Relaxed surfaces of LaGe (Cmcm)

Miller indices refer to the conventional cell with roughly a = 4.6 Å, b = 13.8 Å, c = 6.7 Å. A slab's termination, or an adsorbate's site, needn't be the most stable one. Unless it was free, the lattice is the bulk crystal's, which may come from another functional.

A (021) slab (12 Ge and 12 La atoms), relaxed in r2SCAN:
24
Lattice="4.5765 0 0 -2.2882 9.7068 0 0 0 28.6695" pbc="T T F"
La 2.288 8.755 7.838
Ge 0 6.699 8.326
La 0 3.479 8.505
Ge 2.288 1.206 8.734
Ge 0 8.48 10.184
Ge 2.288 3.106 10.515
La 2.288 6.249 10.494
La 0 0.755 11.134
La 0 4.017 12.63
Ge 2.288 1.631 13.165
La 0 8.181 13.385
Ge 2.288 5.978 13.661
Ge 2.288 3.475 15.009
La 0 1.273 15.284
Ge 2.288 7.823 15.504
La 0 5.437 16.039
La 0 8.699 17.536
La 2.288 3.204 18.175
Ge 2.288 6.348 18.154
Ge 0 0.974 18.485
Ge 2.288 8.247 19.935
La 0 5.974 20.165
Ge 0 2.754 20.343
La 2.288 0.699 20.832

A (010) slab (8 Ge and 8 La atoms), relaxed in r2SCAN:
16
Lattice="4.5765 0 0 0 6.7736 0 0 0 28.8964" pbc="T T F"
La 0 1.693 8.155
Ge 2.288 0.4 9.658
Ge 2.288 2.987 9.658
La 0 5.08 10.239
La 0 1.693 11.707
Ge 2.288 3.777 12.349
Ge 2.288 6.383 12.349
La 0 5.08 14.085
La 2.288 1.693 14.811
Ge 0 0.39 16.547
Ge 0 2.996 16.547
La 2.288 5.08 17.189
La 2.288 1.693 18.657
Ge 0 3.787 19.239
Ge 0 6.373 19.239
La 2.288 5.08 20.741

A (041) slab (16 Ge and 16 La atoms), relaxed in r2SCAN:
32
Lattice="4.5765 0 0 -2.2882 15.2271 0 0 0 28.9802" pbc="T T F"
La 2.288 11.663 8.07
La 2.288 7.587 8.703
Ge 0 9.852 8.922
Ge 0 5.871 9.835
Ge 0 12.269 9.969
La 0 2.99 10.955
Ge 0 8.132 11.029
La 2.288 10.274 11.311
La 2.288 14.013 11.387
Ge 2.288 0.975 11.842
La 2.288 6.213 12.039
Ge 0 11.921 12.72
Ge 2.288 3.282 12.993
Ge 0 14.279 13.864
La 0 8.962 14.147
La 0 1.216 14.266
La 0 4.81 14.714
La 2.288 12.291 14.834
Ge 2.288 6.974 15.117
Ge 2.288 2.744 15.987
Ge 2.288 9.332 16.261
La 0 15.04 16.942
Ge 2.288 5.051 17.138
La 0 7.24 17.593
La 0 10.979 17.669
La 0 3.036 18.026
Ge 2.288 13.121 17.951
Ge 2.288 8.984 19.011
Ge 0 0.155 19.145
Ge 2.288 11.401 20.058
La 0 13.667 20.277
La 0 9.59 20.91

A (150) slab (20 Ge and 20 La atoms), relaxed in r2SCAN:
40
Lattice="6.7736 0 0 0 13.3881 0 0 0 26.2491" pbc="T T F"
La 5.08 13.037 7.906
La 1.693 8.109 8.213
Ge 3.839 2.541 8.474
Ge 6.322 2.541 8.474
Ge 0.426 10.902 8.51
Ge 2.961 10.902 8.51
La 5.08 5.318 8.828
La 1.693 0.388 8.967
La 5.08 9.084 10.072
La 1.693 3.915 10.358
Ge 0.377 6.777 10.67
Ge 3.01 6.777 10.67
Ge 3.746 12.152 10.755
Ge 6.415 12.152 10.755
La 5.08 1.614 11.191
La 1.693 9.816 11.389
La 5.08 5.244 12.568
La 1.693 0.05 12.868
Ge 0.413 2.917 13.128
Ge 2.973 2.917 13.128
Ge 3.8 8.216 13.121
Ge 6.36 8.216 13.121
La 5.08 11.083 13.381
La 1.693 5.888 13.681
La 5.08 1.317 14.86
La 1.693 9.519 15.058
Ge 0.359 12.369 15.494
Ge 3.028 12.369 15.494
Ge 3.763 4.355 15.579
Ge 6.397 4.355 15.579
La 5.08 7.218 15.891
La 1.693 2.048 16.177
La 5.08 10.745 17.282
La 1.693 5.815 17.421
Ge 3.812 0.231 17.739
Ge 6.348 0.231 17.739
Ge 0.452 8.592 17.775
Ge 2.935 8.592 17.775
La 5.08 3.024 18.036
La 1.693 11.484 18.343
